Relaxed crystal structures

Zn5O4 (R-3m), relaxed in r2SCAN:
{"group": "R-3m", "cell": {"a": 3.024, "c": 36.661}, "sites": [["Zn", "3a", 0, 0, 0], ["Zn", "6c", 0, 0, 0.2662], ["Zn", "6c", 0, 0, 0.4683], ["O", "6c", 0, 0, 0.1007], ["O", "6c", 0, 0, 0.367]]}

Zn5O4 (P3m1), relaxed in r2SCAN:
{"group": "P3m1", "cell": {"a": 3.206, "c": 13.01}, "sites": [["O", "1b", "1/3", "2/3", 0], ["Zn", "1c", "2/3", "1/3", 0.0523], ["O", "1c", "2/3", "1/3", 0.2021], ["Zn", "1b", "1/3", "2/3", 0.2552], ["O", "1b", "1/3", "2/3", 0.4051], ["Zn", "1c", "2/3", "1/3", 0.4581], ["O", "1c", "2/3", "1/3", 0.6079], ["Zn", "1b", "1/3", "2/3", 0.6643], ["Zn", "1b", "1/3", "2/3", 0.8498]]}

Zn5O4 (P3m1), relaxed in r2SCAN:
{"group": "P3m1", "cell": {"a": 3.215, "c": 99.331}, "sites": [["O", "1b", "1/3", "2/3", 0], ["Zn", "1c", "2/3", "1/3", 0.0067], ["O", "1c", "2/3", "1/3", 0.0264], ["Zn", "1b", "1/3", "2/3", 0.0332], ["O", "1b", "1/3", "2/3", 0.0529], ["Zn", "1c", "2/3", "1/3", 0.0596], ["O", "1c", "2/3", "1/3", 0.0794], ["Zn", "1b", "1/3", "2/3", 0.086], ["O", "1b", "1/3", "2/3", 0.1058], ["Zn", "1c", "2/3", "1/3", 0.1125], ["O", "1c", "2/3", "1/3", 0.1323], ["Zn", "1b", "1/3", "2/3", 0.1389], ["O", "1b", "1/3", "2/3", 0.1587], ["Zn", "1c", "2/3", "1/3", 0.1653], ["O", "1c", "2/3", "1/3", 0.1852], ["Zn", "1b", "1/3", "2/3", 0.1917], ["O", "1b", "1/3", "2/3", 0.2116], ["Zn", "1c", "2/3", "1/3", 0.2182], ["O", "1c", "2/3", "1/3", 0.238], ["Zn", "1b", "1/3", "2/3", 0.2446], ["O", "1b", "1/3", "2/3", 0.2644], ["Zn", "1c", "2/3", "1/3", 0.271], ["O", "1c", "2/3", "1/3", 0.2908], ["Zn", "1b", "1/3", "2/3", 0.2974], ["O", "1b", "1/3", "2/3", 0.3172], ["Zn", "1c", "2/3", "1/3", 0.3238], ["O", "1c", "2/3", "1/3", 0.3437], ["Zn", "1b", "1/3", "2/3", 0.3502], ["O", "1b", "1/3", "2/3", 0.3701], ["Zn", "1c", "2/3", "1/3", 0.3766], ["O", "1c", "2/3", "1/3", 0.3965], ["Zn", "1b", "1/3", "2/3", 0.403], ["O", "1b", "1/3", "2/3", 0.4229], ["Zn", "1c", "2/3", "1/3", 0.4294], ["O", "1c", "2/3", "1/3", 0.4493], ["Zn", "1b", "1/3", "2/3", 0.4558], ["O", "1b", "1/3", "2/3", 0.4757], ["Zn", "1c", "2/3", "1/3", 0.4822], ["O", "1c", "2/3", "1/3", 0.5021], ["Zn", "1b", "1/3", "2/3", 0.5086], ["O", "1b", "1/3", "2/3", 0.5285], ["Zn", "1c", "2/3", "1/3", 0.535], ["O", "1c", "2/3", "1/3", 0.5549], ["Zn", "1b", "1/3", "2/3", 0.5614], ["O", "1b", "1/3", "2/3", 0.5813], ["Zn", "1c", "2/3", "1/3", 0.5878], ["O", "1c", "2/3", "1/3", 0.6077], ["Zn", "1b", "1/3", "2/3", 0.6142], ["O", "1b", "1/3", "2/3", 0.6341], ["Zn", "1c", "2/3", "1/3", 0.6406], ["O", "1c", "2/3", "1/3", 0.6605], ["Zn", "1b", "1/3", "2/3", 0.667], ["O", "1b", "1/3", "2/3", 0.6869], ["Zn", "1c", "2/3", "1/3", 0.6934], ["O", "1c", "2/3", "1/3", 0.7133], ["Zn", "1b", "1/3", "2/3", 0.7198], ["O", "1b", "1/3", "2/3", 0.7396], ["Zn", "1c", "2/3", "1/3", 0.7462], ["O", "1c", "2/3", "1/3", 0.766], ["Zn", "1b", "1/3", "2/3", 0.7725], ["O", "1b", "1/3", "2/3", 0.7925], ["Zn", "1c", "2/3", "1/3", 0.799], ["O", "1c", "2/3", "1/3", 0.8189], ["Zn", "1a", 0, 0, 0.8263], ["Zn", "1c", "2/3", "1/3", 0.8476], ["Zn", "1b", "1/3", "2/3", 0.8667], ["Zn", "1a", 0, 0, 0.8857], ["Zn", "1c", "2/3", "1/3", 0.9049], ["Zn", "1b", "1/3", "2/3", 0.9241], ["Zn", "1a", 0, 0, 0.9433], ["Zn", "1c", "2/3", "1/3", 0.9623], ["Zn", "1b", "1/3", "2/3", 0.9803]]}

Zn5O4 (P-4m2), relaxed in r2SCAN:
{"group": "P-4m2", "cell": {"a": 3.214, "c": 84.454}, "sites": [["Zn", "1a", 0, 0, 0], ["O", "2g", 0, 0.5, 0.0135], ["Zn", "2f", 0.5, 0.5, 0.027], ["O", "2g", 0.5, 0, 0.0405], ["Zn", "2e", 0, 0, 0.054], ["O", "2g", 0, 0.5, 0.0675], ["Zn", "2f", 0.5, 0.5, 0.081], ["O", "2g", 0.5, 0, 0.0946], ["Zn", "2e", 0, 0, 0.1081], ["O", "2g", 0, 0.5, 0.1216], ["Zn", "2f", 0.5, 0.5, 0.1351], ["O", "2g", 0.5, 0, 0.1486], ["Zn", "2e", 0, 0, 0.1621], ["O", "2g", 0, 0.5, 0.1756], ["Zn", "2f", 0.5, 0.5, 0.1891], ["O", "2g", 0.5, 0, 0.2026], ["Zn", "2e", 0, 0, 0.2161], ["O", "2g", 0, 0.5, 0.2297], ["Zn", "2f", 0.5, 0.5, 0.2432], ["O", "2g", 0.5, 0, 0.2567], ["Zn", "2e", 0, 0, 0.2702], ["O", "2g", 0, 0.5, 0.2837], ["Zn", "2f", 0.5, 0.5, 0.2972], ["O", "2g", 0.5, 0, 0.3108], ["Zn", "2e", 0, 0, 0.3242], ["O", "2g", 0, 0.5, 0.3378], ["Zn", "2f", 0.5, 0.5, 0.3512], ["O", "2g", 0.5, 0, 0.3648], ["Zn", "2e", 0, 0, 0.3783], ["O", "2g", 0, 0.5, 0.3919], ["Zn", "2f", 0.5, 0.5, 0.4053], ["O", "2g", 0.5, 0, 0.4189], ["Zn", "2e", 0, 0, 0.4333], ["Zn", "2f", 0.5, 0.5, 0.4513], ["Zn", "2e", 0, 0, 0.4676], ["Zn", "2f", 0.5, 0.5, 0.4837], ["Zn", "1d", 0, 0, 0.5]]}

Zn5O4 (Cm), relaxed in r2SCAN:
{"group": "Cm", "cell": {"a": 104.984, "b": 3.226, "c": 5.223, "beta": 91.43}, "sites": [["Zn", "2a", 0, 0, 0.5], ["O", "2a", 0, 0, 0.8826], ["Zn", "2a", 0.0086, 0.5, 0.0128], ["O", "2a", 0.0091, 0.5, 0.3913], ["Zn", "2a", 0.0269, 0.5, 0.5252], ["O", "2a", 0.0265, 0.5, 0.903], ["Zn", "2a", 0.0355, 0, 0.0284], ["O", "2a", 0.0357, 0, 0.4073], ["Zn", "2a", 0.0535, 0, 0.5376], ["O", "2a", 0.0533, 0, 0.9163], ["Zn", "2a", 0.0623, 0.5, 0.0417], ["O", "2a", 0.0623, 0.5, 0.4205], ["Zn", "2a", 0.0801, 0.5, 0.5507], ["O", "2a", 0.08, 0.5, 0.9294], ["Zn", "2a", 0.089, 0, 0.055], ["O", "2a", 0.089, 0, 0.4338], ["Zn", "2a", 0.1068, 0, 0.564], ["O", "2a", 0.1068, 0, 0.9427], ["Zn", "2a", 0.1157, 0.5, 0.0684], ["O", "2a", 0.1157, 0.5, 0.4471], ["Zn", "2a", 0.1335, 0.5, 0.5773], ["O", "2a", 0.1335, 0.5, 0.956], ["Zn", "2a", 0.1424, 0, 0.0817], ["O", "2a", 0.1425, 0, 0.4605], ["Zn", "2a", 0.1602, 0, 0.5907], ["O", "2a", 0.1602, 0, 0.9694], ["Zn", "2a", 0.1692, 0.5, 0.0952], ["O", "2a", 0.1692, 0.5, 0.4739], ["Zn", "2a", 0.1869, 0.5, 0.6041], ["O", "2a", 0.1869, 0.5, 0.9829], ["Zn", "2a", 0.1959, 0, 0.1086], ["O", "2a", 0.1959, 0, 0.4874], ["Zn", "2a", 0.2137, 0, 0.6176], ["O", "2a", 0.2136, 0, 0.9964], ["Zn", "2a", 0.2226, 0.5, 0.1222], ["O", "2a", 0.2226, 0.5, 0.5009], ["Zn", "2a", 0.2404, 0.5, 0.6312], ["O", "2a", 0.2404, 0.5, 0.0099], ["Zn", "2a", 0.2493, 0, 0.1357], ["O", "2a", 0.2493, 0, 0.5145], ["Zn", "2a", 0.2671, 0, 0.6448], ["O", "2a", 0.2671, 0, 0.0235], ["Zn", "2a", 0.276, 0.5, 0.1493], ["O", "2a", 0.276, 0.5, 0.5281], ["Zn", "2a", 0.2938, 0.5, 0.6584], ["O", "2a", 0.2938, 0.5, 0.0371], ["Zn", "2a", 0.3027, 0, 0.1629], ["O", "2a", 0.3027, 0, 0.5417], ["Zn", "2a", 0.3205, 0, 0.672], ["O", "2a", 0.3205, 0, 0.0507], ["Zn", "2a", 0.3294, 0.5, 0.1766], ["O", "2a", 0.3295, 0.5, 0.5554], ["Zn", "2a", 0.3472, 0.5, 0.6856], ["O", "2a", 0.3472, 0.5, 0.0644], ["Zn", "2a", 0.3561, 0, 0.1904], ["O", "2a", 0.3562, 0, 0.5692], ["Zn", "2a", 0.374, 0, 0.6992], ["O", "2a", 0.3739, 0, 0.078], ["Zn", "2a", 0.3827, 0.5, 0.2045], ["O", "2a", 0.383, 0.5, 0.5828], ["Zn", "2a", 0.4009, 0.5, 0.7104], ["O", "2a", 0.4005, 0.5, 0.0886], ["Zn", "2a", 0.4095, 0, 0.2068], ["O", "2a", 0.4095, 0, 0.5888], ["Zn", "2a", 0.4284, 0, 0.6058], ["Zn", "2a", 0.4324, 0, 0.1053], ["Zn", "2a", 0.4473, 0.5, 0.3607], ["Zn", "2a", 0.4459, 0.5, 0.8426], ["Zn", "2a", 0.4631, 0, 0.6239], ["Zn", "2a", 0.4631, 0, 0.1026], ["Zn", "2a", 0.4811, 0.5, 0.8782], ["Zn", "2a", 0.4772, 0.5, 0.3704]]}

Zn5O4 (I-4), relaxed in r2SCAN:
{"group": "I-4", "cell": {"a": 6.934, "c": 4.393}, "sites": [["Zn", "2c", 0, 0.5, 0.25], ["Zn", "8g", 0.1752, 0.9144, 0.2133], ["O", "8g", 0.2078, 0.396, 0.9952]]}

Zn36O35 (P3m1), no spin, relaxed in r2SCAN:
{"group": "P3m1", "cell": {"a": 9.668, "c": 10.382}, "sites": [["O", "1b", "1/3", "2/3", -0.0007], ["O", "1c", "2/3", "1/3", 0], ["O", "6e", 0.328, -0.0018, 0.0013], ["Zn", "3d", 0.0993, 0.9007, 0.0527], ["Zn", "3d", 0.4446, 0.5554, 0.0597], ["Zn", "3d", 0.7782, 0.2218, 0.0605], ["O", "3d", 0.1096, 0.8904, 0.2435], ["O", "3d", 0.4446, 0.5554, 0.2499], ["O", "3d", 0.7779, 0.2221, 0.2504], ["Zn", "1a", 0, 0, 0.312], ["Zn", "1b", "1/3", "2/3", 0.3099], ["Zn", "1c", "2/3", "1/3", 0.3103], ["Zn", "6e", 0.3306, -0.0015, 0.3084], ["O", "1a", 0, 0, 0.5001], ["O", "1b", "1/3", "2/3", 0.5001], ["O", "1c", "2/3", "1/3", 0.5005], ["O", "6e", 0.331, -0.0012, 0.4994], ["Zn", "3d", 0.1101, 0.8899, 0.5649], ["Zn", "3d", 0.4448, 0.5552, 0.559], ["Zn", "3d", 0.7783, 0.2217, 0.5591], ["O", "3d", 0.1079, 0.8921, 0.7553], ["O", "3d", 0.4449, 0.5551, 0.7499], ["O", "3d", 0.7779, 0.2221, 0.7496], ["Zn", "1a", 0, 0, 0.8363], ["Zn", "1b", "1/3", "2/3", 0.8095], ["Zn", "1c", "2/3", "1/3", 0.8094], ["Zn", "6e", 0.3329, 0.0001, 0.811]]}

Zn5O4 (P1), relaxed in r2SCAN:
{"group": "P1", "cell": {"a": 5.619, "b": 5.21, "c": 30.429, "alpha": 87.53, "beta": 87.25, "gamma": 91.53}, "sites": [["Zn", "1a", 0.8333, 0, 0], ["Zn", "1a", 0.2012, 0.518, -0.004], ["O", "1a", 0.8634, 0.383, 0.0029], ["O", "1a", 0.1658, 0.9007, -0.0021], ["Zn", "1a", 0.3284, 1.0078, 0.0501], ["Zn", "1a", 0.6687, 0.5023, 0.0533], ["O", "1a", 0.334, 0.3873, 0.0508], ["O", "1a", 0.6556, 0.8807, 0.0532], ["Zn", "1a", 0.819, 0.9912, 0.1058], ["Zn", "1a", 0.1539, 0.4925, 0.1044], ["O", "1a", 0.8188, 0.37, 0.1061], ["O", "1a", 0.1489, 0.8724, 0.104], ["Zn", "1a", 0.304, 0.9773, 0.1576], ["Zn", "1a", 0.6373, 0.4771, 0.1589], ["O", "1a", 0.3022, 0.3574, 0.1577], ["O", "1a", 0.6336, 0.8567, 0.1585], ["Zn", "1a", 0.7906, 0.963, 0.2117], ["Zn", "1a", 0.1239, 0.463, 0.2112], ["O", "1a", 0.7883, 0.3425, 0.2118], ["O", "1a", 0.1207, 0.843, 0.211], ["Zn", "1a", 0.2761, 0.9488, 0.2644], ["Zn", "1a", 0.6089, 0.4489, 0.2649], ["O", "1a", 0.2735, 0.3287, 0.2644], ["O", "1a", 0.6058, 0.8285, 0.2647], ["Zn", "1a", 0.7622, 0.9349, 0.3179], ["Zn", "1a", 0.0951, 0.4348, 0.3177], ["O", "1a", 0.7595, 0.3145, 0.3179], ["O", "1a", 0.0921, 0.8147, 0.3176], ["Zn", "1a", 0.2478, 0.9209, 0.3709], ["Zn", "1a", 0.5805, 0.421, 0.3711], ["O", "1a", 0.2449, 0.3008, 0.371], ["O", "1a", 0.5775, 0.8007, 0.371], ["Zn", "1a", 0.7338, 0.9072, 0.4241], ["Zn", "1a", 0.0665, 0.4071, 0.4243], ["O", "1a", 0.731, 0.2869, 0.4242], ["O", "1a", 0.0636, 0.787, 0.4242], ["Zn", "1a", 0.2193, 0.8934, 0.4774], ["Zn", "1a", 0.5521, 0.3934, 0.4773], ["O", "1a", 0.2164, 0.2732, 0.4776], ["O", "1a", 0.549, 0.7731, 0.4772], ["Zn", "1a", 0.7055, 0.88, 0.5303], ["Zn", "1a", 0.0382, 0.3797, 0.5308], ["O", "1a", 0.7026, 0.2596, 0.5306], ["O", "1a", 0.0351, 0.7596, 0.5307], ["Zn", "1a", 0.1905, 0.8662, 0.5839], ["Zn", "1a", 0.5236, 0.3663, 0.5836], ["O", "1a", 0.1877, 0.2461, 0.5842], ["O", "1a", 0.5202, 0.7459, 0.5834], ["Zn", "1a", 0.6772, 0.8533, 0.6362], ["Zn", "1a", 0.0102, 0.3526, 0.6376], ["O", "1a", 0.6746, 0.2327, 0.6369], ["O", "1a", 0.0063, 0.7326, 0.6373], ["Zn", "1a", 0.1605, 0.8392, 0.6907], ["Zn", "1a", 0.4951, 0.3401, 0.6896], ["O", "1a", 0.1595, 0.2189, 0.6912], ["O", "1a", 0.4901, 0.7193, 0.6891], ["Zn", "1a", 0.6463, 0.829, 0.7414], ["Zn", "1a", 0.9857, 0.3226, 0.7454], ["O", "1a", 0.65, 0.208, 0.7428], ["O", "1a", 0.9733, 0.7024, 0.7437], ["Zn", "1a", 0.109, 0.7941, 0.7992], ["Zn", "1a", 0.4802, 0.3128, 0.796], ["O", "1a", 0.1466, 0.1768, 0.7967], ["O", "1a", 0.4501, 0.6966, 0.7932], ["Zn", "1a", 0.5961, 0.8095, 0.8453], ["Zn", "1a", 0.1023, 0.2216, 0.8606], ["Zn", "1a", 0.6389, 0.2769, 0.8705], ["Zn", "1a", -0.0281, 0.6716, 0.8783], ["Zn", "1a", 0.7089, 0.4183, 0.9482], ["Zn", "1a", 0.2083, 0.9675, 0.9327], ["Zn", "1a", 0.6725, 0.9034, 0.9265], ["Zn", "1a", 0.3244, 0.5008, 0.9154]]}

Zn5O4 (Pmc21), relaxed in r2SCAN:
{"group": "Pmc2_1", "cell": {"a": 3.21, "b": 53.028, "c": 5.196}, "sites": [["Zn", "2b", 0.5, 0.0176, 0.5], ["O", "2b", 0.5, 0.0176, 0.8802], ["Zn", "2a", 0, 0.0355, 0], ["O", "2a", 0, 0.0356, 0.3802], ["Zn", "2a", 0, 0.0708, 0.5001], ["O", "2a", 0, 0.0708, 0.8803], ["Zn", "2b", 0.5, 0.0887, 0.0001], ["O", "2b", 0.5, 0.0888, 0.3803], ["Zn", "2b", 0.5, 0.124, 0.5002], ["O", "2b", 0.5, 0.1239, 0.8804], ["Zn", "2a", 0, 0.1419, 0.0003], ["O", "2a", 0, 0.142, 0.3805], ["Zn", "2a", 0, 0.1771, 0.5005], ["O", "2a", 0, 0.1771, 0.8807], ["Zn", "2b", 0.5, 0.1951, 0.0005], ["O", "2b", 0.5, 0.1951, 0.3807], ["Zn", "2b", 0.5, 0.2303, 0.5009], ["O", "2b", 0.5, 0.2303, 0.8811], ["Zn", "2a", 0, 0.2483, 0.0009], ["O", "2a", 0, 0.2482, 0.3811], ["Zn", "2a", 0, 0.2833, 0.5016], ["O", "2a", 0, 0.2836, 0.8818], ["Zn", "2b", 0.5, 0.3016, 0.0015], ["O", "2b", 0.5, 0.3013, 0.3817], ["Zn", "2b", 0.5, 0.3363, 0.5028], ["O", "2b", 0.5, 0.3369, 0.8828], ["Zn", "2a", 0, 0.3551, 0.0015], ["O", "2a", 0, 0.3543, 0.382], ["Zn", "2a", 0, 0.3891, 0.5014], ["O", "2a", 0, 0.3904, 0.8834], ["Zn", "2b", 0.5, 0.4105, -0.0054], ["O", "2b", 0.5, 0.4071, 0.3746], ["Zn", "2b", 0.5, 0.4388, 0.5625], ["Zn", "2a", 0, 0.4722, 0.3789], ["Zn", "2a", 0, 0.4537, 0.9107], ["Zn", "2b", 0.5, 0.4928, 0.0546]]}

Zn5O4 (Pc), relaxed in r2SCAN:
{"group": "Pc", "cell": {"a": 48.832, "b": 3.235, "c": 5.559, "beta": 90.05}, "sites": [["O", "2a", 0, 0.2126, 0], ["Zn", "2a", 0.0135, 0.287, 0.3315], ["O", "2a", 0.0537, 0.2606, 0.3335], ["Zn", "2a", 0.0671, 0.2397, -0.0009], ["O", "2a", 0.1074, 0.2471, -0.0009], ["Zn", "2a", 0.1208, 0.2528, 0.3339], ["O", "2a", 0.1611, 0.2508, 0.3346], ["Zn", "2a", 0.1744, 0.2492, 0.0001], ["O", "2a", 0.2147, 0.2498, 0], ["Zn", "2a", 0.228, 0.2502, 0.3347], ["O", "2a", 0.2684, 0.2501, 0.3354], ["Zn", "2a", 0.2816, 0.2499, 0.0009], ["O", "2a", 0.322, 0.25, 0.0007], ["Zn", "2a", 0.3352, 0.25, 0.3355], ["O", "2a", 0.3756, 0.25, 0.3361], ["Zn", "2a", 0.3888, 0.25, 0.0015], ["O", "2a", 0.4293, 0.25, 0.0013], ["Zn", "2a", 0.4424, 0.25, 0.3361], ["O", "2a", 0.4829, 0.25, 0.3366], ["Zn", "2a", 0.496, 0.25, 0.0021], ["O", "2a", 0.5365, 0.25, 0.0019], ["Zn", "2a", 0.5496, 0.2499, 0.3366], ["O", "2a", 0.5901, 0.2498, 0.3372], ["Zn", "2a", 0.6032, 0.2502, 0.0026], ["O", "2a", 0.6436, 0.2506, 0.0025], ["Zn", "2a", 0.6567, 0.2494, 0.3372], ["O", "2a", 0.6972, 0.2479, 0.3379], ["Zn", "2a", 0.7103, 0.2523, 0.0033], ["O", "2a", 0.7508, 0.2575, 0.0033], ["Zn", "2a", 0.7638, 0.242, 0.338], ["O", "2a", 0.8044, 0.2219, 0.3392], ["Zn", "2a", 0.8188, 0.2755, 0.0063], ["Zn", "2a", 0.8636, 0.5037, 0.2549], ["Zn", "2a", 0.8955, 0.0077, 0.0065], ["Zn", "2a", 0.9293, 0.4997, 0.2578], ["Zn", "2a", 0.9606, 0.0507, 0.0089]]}

Zn5O4 (I-4), relaxed in r2SCAN+rVV10:
{"group": "I-4", "cell": {"a": 6.904, "c": 4.377}, "sites": [["Zn", "2c", 0, 0.5, 0.25], ["Zn", "8g", 0.1744, 0.9149, 0.2122], ["O", "8g", 0.2081, 0.3958, 0.9948]]}
